Relaxed structures from a DFT study of Pd on Ti's site at the I2 stacking fault on (0001) in Ti (P63/mmc)

They can include metastable forms and reference structures, such as a clean host or a free molecule. Learned potentials proposed many of the starting structures, and made any amorphous part.

A guest at one site (PdTi119, net moment 0.3 μB), relaxed in r2SCAN:
120
Lattice="8.8077 -5.0851 0 0 10.1703 0 -1.468 -0.8475 23.2781" pbc="T T T"
Ti 5.875 -3.393 2.276
Ti 7.332 -0.851 2.289
Ti 1.469 -0.849 2.276
Ti 4.403 -0.841 2.289
Ti -0.001 1.697 2.276
Ti 2.931 1.692 2.275
Ti 5.877 1.69 2.288
Ti 1.473 4.234 2.289
Ti 4.402 4.244 2.288
Ti 7.337 4.236 2.275
Ti -0.001 6.784 2.276
Ti 2.929 6.776 2.289
Ti 4.397 -2.542 4.589
Ti 7.344 -2.545 4.603
Ti -0.003 -0.002 4.635
Ti 2.929 -0.003 4.602
Ti 5.871 -0.002 4.619
Ti 1.461 2.538 4.602
Ti 4.405 2.544 4.589
Ti 7.337 2.548 4.6
Ti -0.003 5.079 4.589
Ti 2.934 5.085 4.619
Ti 5.875 5.08 4.6
Ti 1.467 7.633 4.603
Ti 5.833 -3.372 6.897
Ti 4.386 -0.857 6.943
Ti 7.352 -0.858 6.944
Ti 1.434 -0.83 6.913
Ti -0.002 1.656 6.913
Ti 2.97 1.715 6.897
Ti 5.871 1.711 6.942
Ti 1.451 4.227 6.943
Ti 4.417 4.229 6.942
Ti 7.367 4.254 6.911
Ti -0.003 6.738 6.897
Ti 2.933 6.796 6.944
Ti 7.33 -2.53 9.248
Ti 2.95 0 9.246
Ti 7.332 2.525 9.246
Ti 1.475 2.555 9.246
Ti 5.852 5.087 9.246
Ti 1.474 7.613 9.248
Ti 4.403 -2.543 9.282
Pd -0.005 -0.003 9.29
Ti 5.871 0.001 9.261
Ti 4.404 2.543 9.282
Ti -0.001 5.084 9.282
Ti 2.936 5.084 9.261
Ti 7.333 -4.233 11.622
Ti 2.989 -1.723 11.644
Ti 5.915 -1.71 11.601
Ti 4.373 0.82 11.6
Ti 1.479 0.854 11.619
Ti 7.337 0.892 11.598
Ti 0.003 3.45 11.644
Ti 2.897 3.377 11.6
Ti 5.826 3.363 11.641
Ti 4.441 5.908 11.598
Ti 1.477 5.978 11.601
Ti 0.001 8.467 11.622
Ti 5.881 -3.392 13.931
Ti 1.468 -0.844 13.902
Ti 0.003 1.693 13.902
Ti 2.929 1.691 13.932
Ti 7.344 4.24 13.903
Ti 0.003 6.789 13.931
Ti 4.414 -0.847 13.957
Ti 7.338 -0.841 13.957
Ti 5.871 1.692 13.957
Ti 1.474 4.246 13.957
Ti 4.401 4.238 13.957
Ti 2.941 6.776 13.957
Ti 7.344 -4.237 16.279
Ti 2.931 -1.688 16.282
Ti 5.87 -1.696 16.279
Ti 1.466 0.846 16.277
Ti 7.343 0.848 16.277
Ti 4.408 0.851 16.278
Ti 0.003 3.382 16.282
Ti 2.941 3.392 16.278
Ti 5.88 3.395 16.284
Ti 1.466 5.931 16.279
Ti 4.406 5.935 16.277
Ti 0.003 8.478 16.279
Ti 5.873 -3.391 18.592
Ti 1.468 -0.846 18.59
Ti 4.404 -0.847 18.596
Ti 7.341 -0.849 18.591
Ti 0.001 1.695 18.59
Ti 2.935 1.694 18.589
Ti 5.872 1.696 18.594
Ti 1.468 4.238 18.596
Ti 4.405 4.237 18.594
Ti 7.342 4.239 18.587
Ti 0 6.782 18.592
Ti 2.936 6.782 18.591
Ti 7.339 -4.24 20.918
Ti 2.937 -1.698 20.92
Ti 5.874 -1.693 20.919
Ti 1.471 0.849 20.916
Ti 4.401 0.849 20.919
Ti 7.34 0.844 20.915
Ti -0.002 3.392 20.92
Ti 2.936 3.387 20.919
Ti 5.875 3.392 20.919
Ti 1.471 5.934 20.919
Ti 4.401 5.934 20.915
Ti -0.002 8.476 20.918
Ti 5.87 -3.39 23.235
Ti 1.468 -0.847 23.235
Ti 4.404 -0.848 23.241
Ti 7.339 -0.85 23.24
Ti 0.001 1.695 23.235
Ti 2.937 1.696 23.24
Ti 5.871 1.694 23.234
Ti 1.468 4.238 23.241
Ti 4.403 4.238 23.234
Ti 7.34 4.238 23.243
Ti -0.001 6.779 23.235
Ti 2.934 6.781 23.24

A guest at one site (PdTi119), relaxed in r2SCAN:
120
Lattice="8.8077 -5.0851 0 0 10.1703 0 -1.468 -0.8475 23.2781" pbc="T T T"
Ti 5.872 -3.39 2.299
Ti 1.479 -0.842 2.289
Ti 4.393 -0.842 2.289
Ti 7.343 -0.849 2.278
Ti 0.01 1.702 2.289
Ti 5.863 1.703 2.289
Ti 1.467 4.225 2.289
Ti 4.406 4.226 2.289
Ti 7.338 4.236 2.278
Ti 0.001 6.78 2.299
Ti 2.936 6.783 2.278
Ti 2.936 1.695 2.355
Ti 4.404 -2.532 4.601
Ti 7.348 -2.549 4.601
Ti -0.039 -0.023 4.573
Ti 2.935 0.026 4.636
Ti 5.909 -0.022 4.573
Ti 1.49 2.529 4.636
Ti 4.381 2.529 4.635
Ti 7.33 2.536 4.601
Ti 0.009 5.081 4.601
Ti 2.935 5.129 4.573
Ti 5.861 5.08 4.601
Ti 1.467 7.638 4.601
Ti 5.87 -3.391 6.933
Ti 7.393 -0.879 6.938
Ti 1.395 -0.824 6.915
Ti 4.475 -0.825 6.914
Ti -0.016 1.62 6.915
Ti 5.885 1.62 6.914
Ti 7.285 4.206 6.937
Ti 1.523 4.288 6.914
Ti 4.345 4.286 6.914
Ti -0.001 6.779 6.933
Ti 2.935 6.842 6.938
Pd 2.935 1.694 6.971
Ti 2.934 -0.02 9.218
Ti 1.45 2.551 9.218
Ti 4.42 2.552 9.218
Ti 7.36 -2.57 9.264
Ti 4.415 -2.511 9.265
Ti -0.055 -0.032 9.275
Ti 5.924 -0.032 9.275
Ti 7.316 2.515 9.264
Ti 0.033 5.079 9.265
Ti 2.934 5.147 9.275
Ti 5.836 5.078 9.264
Ti 1.454 7.659 9.264
Ti 1.476 0.852 11.549
Ti 4.397 0.852 11.549
Ti 2.936 3.382 11.549
Ti 7.334 -4.237 11.626
Ti 2.936 -1.675 11.578
Ti 5.874 -1.7 11.628
Ti 7.346 0.849 11.628
Ti 0.018 3.38 11.578
Ti 5.854 3.38 11.579
Ti 1.465 5.937 11.628
Ti 4.408 5.938 11.628
Ti -0.002 8.47 11.626
Ti 1.469 -0.839 13.937
Ti 4.404 -0.839 13.937
Ti 0.008 1.692 13.937
Ti 2.937 1.696 13.918
Ti 5.865 1.692 13.937
Ti 1.475 4.233 13.937
Ti 4.398 4.234 13.937
Ti 5.873 -3.39 13.964
Ti 7.353 -0.854 13.952
Ti 7.328 4.231 13.951
Ti 0 6.781 13.964
Ti 2.937 6.795 13.952
Ti 7.344 -4.237 16.28
Ti 2.936 -1.694 16.273
Ti 5.87 -1.691 16.28
Ti 1.472 0.85 16.269
Ti 7.336 0.848 16.282
Ti 4.401 0.85 16.269
Ti 0.001 3.39 16.273
Ti 2.937 3.387 16.269
Ti 5.872 3.39 16.273
Ti 1.47 5.93 16.28
Ti 4.403 5.93 16.282
Ti 0.003 8.479 16.28
Ti 5.872 -3.39 18.598
Ti 1.469 -0.845 18.593
Ti 4.404 -0.846 18.591
Ti 7.342 -0.848 18.597
Ti 0.002 1.695 18.593
Ti 2.936 1.695 18.593
Ti 5.871 1.694 18.593
Ti 1.47 4.237 18.591
Ti 4.403 4.237 18.593
Ti 7.339 4.237 18.593
Ti 0 6.781 18.598
Ti 2.936 6.782 18.597
Ti 7.342 -4.236 20.921
Ti 2.935 -1.694 20.92
Ti 5.871 -1.694 20.92
Ti 1.469 0.848 20.925
Ti 4.403 0.849 20.92
Ti 7.34 0.848 20.926
Ti 0.001 3.388 20.92
Ti 2.937 3.388 20.92
Ti 5.873 3.391 20.918
Ti 1.468 5.932 20.92
Ti 4.404 5.932 20.926
Ti 0.002 8.477 20.921
Ti 2.937 -3.387 23.242
Ti 5.874 -3.393 23.242
Ti 1.468 -0.841 23.244
Ti 4.404 -0.847 23.235
Ti 0.006 1.692 23.244
Ti 2.93 1.692 23.245
Ti 5.87 1.693 23.241
Ti -1.464 4.237 23.242
Ti 1.468 4.237 23.235
Ti 4.401 4.237 23.241
Ti 7.34 4.238 23.236
Ti -0.001 6.783 23.242

A guest at one site (PdTi119), relaxed in r2SCAN:
120
Lattice="8.8077 -5.0851 0 0 10.1703 0 -1.468 -0.8475 23.2781" pbc="T T T"
Ti 0.001 0 0.04
Ti 5.84 -3.372 2.258
Ti 7.333 -0.868 2.286
Ti 1.452 -0.839 2.303
Ti 4.39 -0.832 2.287
Ti 0 1.677 2.303
Ti 2.967 1.713 2.258
Ti 5.893 1.699 2.286
Ti 1.475 4.218 2.287
Ti 7.355 4.247 2.304
Ti 4.418 4.254 2.286
Ti 0 6.744 2.258
Ti 2.915 6.784 2.286
Ti 7.278 -2.57 4.596
Ti 4.361 -2.518 4.592
Pd 0 0 4.608
Ti 5.871 0 4.597
Ti 2.942 0.067 4.596
Ti 1.529 2.515 4.596
Ti 7.395 2.503 4.596
Ti 4.447 2.567 4.592
Ti -0.001 5.036 4.592
Ti 2.936 5.085 4.597
Ti 5.865 5.152 4.596
Ti 1.413 7.588 4.596
Ti 5.836 -3.37 6.942
Ti 7.338 -0.862 6.918
Ti 1.452 -0.839 6.899
Ti 4.391 -0.841 6.918
Ti 0 1.677 6.899
Ti 2.971 1.715 6.942
Ti 5.883 1.701 6.918
Ti 1.468 4.223 6.918
Ti 4.415 4.244 6.918
Ti 7.354 4.246 6.9
Ti -0.001 6.74 6.942
Ti 2.923 6.786 6.918
Ti 0 0 9.176
Ti 5.87 -0.001 9.244
Ti 2.934 5.084 9.244
Ti 4.4 -2.542 9.266
Ti 7.349 -2.547 9.26
Ti 2.927 -0.007 9.26
Ti 1.457 2.538 9.26
Ti 4.405 2.543 9.266
Ti 7.337 2.552 9.26
Ti -0.002 5.082 9.266
Ti 5.879 5.078 9.26
Ti 1.469 7.637 9.26
Ti 7.341 -4.239 11.601
Ti 2.939 -1.696 11.614
Ti 5.874 -1.692 11.606
Ti 1.468 0.848 11.599
Ti 4.406 0.847 11.607
Ti 7.339 0.847 11.605
Ti 0.001 3.393 11.614
Ti 2.937 3.392 11.607
Ti 5.871 3.389 11.615
Ti 1.471 5.933 11.606
Ti 4.403 5.933 11.605
Ti 0 8.477 11.601
Ti 5.875 -3.391 13.943
Ti 1.467 -0.846 13.943
Ti 4.406 -0.848 13.95
Ti 7.34 -0.846 13.948
Ti 0.001 1.694 13.943
Ti 2.934 1.694 13.943
Ti 5.871 1.694 13.947
Ti 1.469 4.239 13.95
Ti 4.403 4.238 13.947
Ti 7.342 4.239 13.944
Ti 0.001 6.784 13.943
Ti 2.937 6.78 13.948
Ti 7.34 -4.236 16.281
Ti 2.936 -1.693 16.283
Ti 5.871 -1.697 16.281
Ti 1.467 0.847 16.278
Ti 4.405 0.847 16.281
Ti 7.341 0.85 16.278
Ti 0.002 3.389 16.283
Ti 2.936 3.391 16.281
Ti 5.872 3.39 16.283
Ti 1.466 5.932 16.281
Ti 4.406 5.932 16.278
Ti 0.001 8.475 16.281
Ti 5.872 -3.391 18.597
Ti 1.467 -0.847 18.598
Ti 4.404 -0.847 18.602
Ti 7.34 -0.848 18.593
Ti 0 1.695 18.598
Ti 2.936 1.695 18.593
Ti 5.871 1.695 18.597
Ti 1.468 4.238 18.602
Ti 4.404 4.237 18.597
Ti 7.34 4.237 18.601
Ti 0 6.781 18.597
Ti 2.936 6.78 18.593
Ti 7.34 -4.247 20.925
Ti 2.935 -1.697 20.925
Ti 5.874 -1.695 20.925
Ti 4.403 0.849 20.925
Ti 7.339 0.843 20.916
Ti 1.472 0.85 20.918
Ti -0.002 3.39 20.925
Ti 2.937 3.388 20.925
Ti 5.88 3.395 20.925
Ti 1.469 5.935 20.925
Ti 4.399 5.935 20.916
Ti -0.008 8.48 20.925
Ti 5.882 -3.396 23.237
Ti 1.458 -0.853 23.238
Ti 7.34 -0.85 23.239
Ti -0.01 1.689 23.238
Ti 2.939 1.697 23.239
Ti 5.872 1.707 23.238
Ti 4.414 4.232 23.238
Ti 0 6.792 23.237
Ti 2.934 6.781 23.239
Ti 4.404 -0.847 23.251
Ti 1.468 4.238 23.251

A guest at one site (PdTi119), relaxed in r2SCAN:
120
Lattice="8.8077 -5.0851 0 0 10.1703 0 -1.468 -0.8475 23.2781" pbc="T T T"
Ti 5.871 -3.39 2.281
Ti 7.38 -0.87 2.279
Ti 1.409 -0.817 2.281
Ti 4.463 -0.818 2.28
Ti -0.003 1.628 2.281
Ti 5.873 1.628 2.28
Pd 2.936 1.695 2.279
Ti 7.299 4.214 2.278
Ti 1.523 4.274 2.28
Ti 4.347 4.272 2.28
Ti 0 6.78 2.281
Ti 2.936 6.826 2.279
Ti 7.353 -2.555 4.588
Ti 4.407 -2.525 4.588
Ti -0.035 -0.02 4.614
Ti 2.935 0.017 4.572
Ti 5.905 -0.02 4.614
Ti 1.483 2.533 4.572
Ti 4.388 2.533 4.573
Ti 7.325 2.53 4.588
Ti 0.017 5.079 4.588
Ti 2.935 5.124 4.614
Ti 5.853 5.079 4.588
Ti 1.464 7.645 4.588
Ti 2.934 1.694 6.841
Ti 5.871 -3.391 6.909
Ti 1.476 -0.843 6.92
Ti 4.393 -0.843 6.921
Ti 7.34 -0.849 6.924
Ti 0.008 1.7 6.92
Ti 5.862 1.7 6.92
Ti 1.466 4.226 6.921
Ti 4.403 4.227 6.92
Ti 7.336 4.235 6.924
Ti -0.001 6.78 6.909
Ti 2.935 6.781 6.924
Ti 4.405 -2.544 9.257
Ti 7.337 -2.543 9.256
Ti -0.004 -0.002 9.265
Ti 2.935 0.001 9.259
Ti 5.875 -0.003 9.265
Ti 1.468 2.541 9.259
Ti 4.402 2.542 9.258
Ti 7.341 2.541 9.257
Ti -0.001 5.087 9.257
Ti 2.935 5.09 9.265
Ti 5.871 5.087 9.257
Ti 1.466 7.626 9.256
Ti 7.341 -4.237 11.608
Ti 2.936 -1.693 11.606
Ti 5.872 -1.694 11.609
Ti 1.47 0.849 11.607
Ti 4.404 0.849 11.606
Ti 7.341 0.848 11.611
Ti 0.002 3.389 11.606
Ti 2.937 3.39 11.606
Ti 5.871 3.39 11.607
Ti 1.469 5.932 11.609
Ti 4.405 5.933 11.611
Ti 0.001 8.476 11.608
Ti 1.469 -0.848 13.949
Ti 4.403 -0.847 13.946
Ti 0 1.697 13.949
Ti 2.938 1.696 13.949
Ti 5.873 1.694 13.949
Ti 1.468 4.237 13.946
Ti 4.404 4.239 13.949
Ti 7.342 4.239 13.948
Ti 5.873 -3.391 13.951
Ti 7.342 -0.846 13.951
Ti 0 6.782 13.951
Ti 2.938 6.782 13.951
Ti 7.341 -4.237 16.284
Ti 2.936 -1.694 16.284
Ti 5.873 -1.694 16.28
Ti 1.469 0.848 16.287
Ti 4.405 0.849 16.283
Ti 7.341 0.848 16.289
Ti 0.001 3.39 16.284
Ti 2.937 3.39 16.283
Ti 5.873 3.391 16.28
Ti 1.469 5.933 16.28
Ti 4.405 5.933 16.289
Ti 0.001 8.476 16.284
Ti 5.873 -3.388 18.602
Ti 1.468 -0.839 18.6
Ti 4.408 -0.85 18.593
Ti 7.339 -0.849 18.602
Ti 0.008 1.691 18.6
Ti 2.929 1.691 18.6
Ti 5.872 1.697 18.601
Ti 1.468 4.242 18.593
Ti 4.406 4.236 18.601
Ti 7.336 4.235 18.594
Ti 0.002 6.78 18.602
Ti 2.934 6.78 18.602
Ti 7.349 -4.232 20.921
Ti 2.926 -1.69 20.921
Ti 5.875 -1.697 20.923
Ti 7.34 0.848 20.935
Ti 4.395 0.854 20.921
Ti 0 3.379 20.921
Ti 2.937 3.38 20.921
Ti 5.869 3.389 20.923
Ti 1.468 5.936 20.923
Ti 4.405 5.933 20.935
Ti 0.01 8.48 20.921
Ti 1.468 0.847 20.998
Ti 2.942 -3.368 23.242
Ti 5.888 -3.406 23.242
Ti 4.435 -0.865 23.213
Ti 5.856 1.678 23.242
Ti -1.446 4.232 23.242
Ti 4.382 4.232 23.242
Ti 7.308 4.219 23.214
Ti 1.468 4.273 23.213
Ti -0.006 6.802 23.242
Ti 1.467 -0.83 23.257
Ti 0.015 1.686 23.257
Ti 2.921 1.686 23.256

A guest at one site (PdTi119), relaxed in r2SCAN:
120
Lattice="8.8077 -5.0851 0 0 10.1703 0 -1.468 -0.8475 23.2781" pbc="T T T"
Ti 5.84 -3.372 2.3
Ti 7.334 -0.868 2.273
Ti 1.454 -0.839 2.259
Ti 4.389 -0.832 2.273
Ti 0.001 1.679 2.259
Ti 2.968 1.713 2.3
Ti 5.893 1.7 2.273
Ti 1.474 4.217 2.273
Ti 7.354 4.246 2.259
Ti 4.419 4.253 2.273
Ti 0 6.744 2.3
Ti 2.915 6.786 2.273
Ti 0 0 4.513
Ti 4.4 -2.541 4.589
Ti 7.348 -2.547 4.591
Ti 2.927 -0.005 4.59
Ti 5.871 -0.001 4.578
Ti 1.459 2.538 4.59
Ti 4.407 2.544 4.589
Ti 7.339 2.551 4.591
Ti -0.001 5.081 4.589
Ti 2.935 5.085 4.578
Ti 5.879 5.08 4.591
Ti 1.468 7.637 4.591
Ti 5.867 -3.387 6.926
Ti 4.403 -0.851 6.919
Ti 1.461 -0.844 6.92
Ti 7.341 -0.846 6.92
Ti -0.001 1.687 6.92
Ti 2.94 1.697 6.926
Ti 5.868 1.696 6.92
Ti 1.465 4.238 6.919
Ti 4.403 4.234 6.92
Ti 7.346 4.241 6.919
Ti 0 6.774 6.926
Ti 2.938 6.781 6.92
Ti 4.404 -2.543 9.265
Ti 7.339 -2.543 9.261
Ti -0.002 -0.001 9.253
Ti 2.935 -0.001 9.26
Ti 5.871 -0.001 9.256
Ti 1.467 2.542 9.26
Ti 4.401 2.541 9.266
Ti 7.339 2.542 9.259
Ti 0 5.086 9.265
Ti 2.934 5.085 9.256
Ti 5.871 5.084 9.259
Ti 1.467 7.628 9.261
Ti 7.34 -4.238 11.611
Ti 2.937 -1.694 11.614
Ti 5.873 -1.693 11.613
Ti 1.468 0.848 11.608
Ti 4.405 0.846 11.612
Ti 7.339 0.849 11.608
Ti 0.001 3.391 11.614
Ti 2.935 3.391 11.612
Ti 5.873 3.391 11.613
Ti 1.47 5.932 11.613
Ti 4.405 5.932 11.608
Ti 0 8.475 11.611
Ti 7.341 -0.846 13.949
Ti 2.936 1.695 13.949
Ti 2.938 6.78 13.949
Ti 5.874 -3.391 13.951
Ti 1.467 -0.847 13.951
Ti 4.405 -0.847 13.957
Ti 0 1.694 13.951
Ti 5.872 1.696 13.951
Ti 1.469 4.238 13.957
Ti 4.405 4.238 13.951
Ti 7.34 4.238 13.955
Ti 0 6.782 13.951
Ti 7.34 -4.247 16.288
Ti 2.935 -1.696 16.288
Ti 5.874 -1.695 16.287
Ti 4.404 0.849 16.288
Ti 7.34 0.844 16.279
Ti 1.472 0.85 16.28
Ti -0.001 3.39 16.288
Ti 2.937 3.389 16.288
Ti 5.88 3.395 16.288
Ti 1.469 5.935 16.287
Ti 4.401 5.935 16.279
Ti -0.008 8.48 16.288
Ti 5.882 -3.396 18.597
Ti 1.459 -0.853 18.597
Ti 7.34 -0.85 18.598
Ti 4.404 -0.847 18.612
Ti -0.009 1.69 18.597
Ti 2.939 1.697 18.599
Ti 5.872 1.706 18.597
Ti 1.468 4.238 18.612
Ti 4.414 4.232 18.597
Ti 0 6.791 18.597
Ti 2.934 6.782 18.598
Ti 7.341 4.238 18.676
Ti 7.34 -4.256 20.941
Ti 2.921 -1.681 20.925
Ti 5.867 -1.716 20.925
Ti 7.34 0.811 20.896
Ti 1.5 0.866 20.897
Ti 4.424 0.853 20.925
Ti 0.005 3.37 20.925
Ti 2.951 3.405 20.925
Ti 5.888 3.399 20.94
Ti 1.448 5.938 20.925
Ti 4.372 5.951 20.896
Ti -0.016 8.484 20.941
Ti 5.814 -3.421 23.234
Ti 7.339 -0.893 23.235
Ti 1.47 -0.782 23.234
Ti 4.404 -0.847 23.235
Ti 0.058 1.664 23.234
Ti 2.976 1.718 23.235
Ti 5.928 1.661 23.234
Ti 1.468 4.238 23.235
Pd 7.34 4.238 23.242
Ti 4.403 4.303 23.234
Ti -0.056 6.746 23.234
Ti 2.897 6.803 23.235
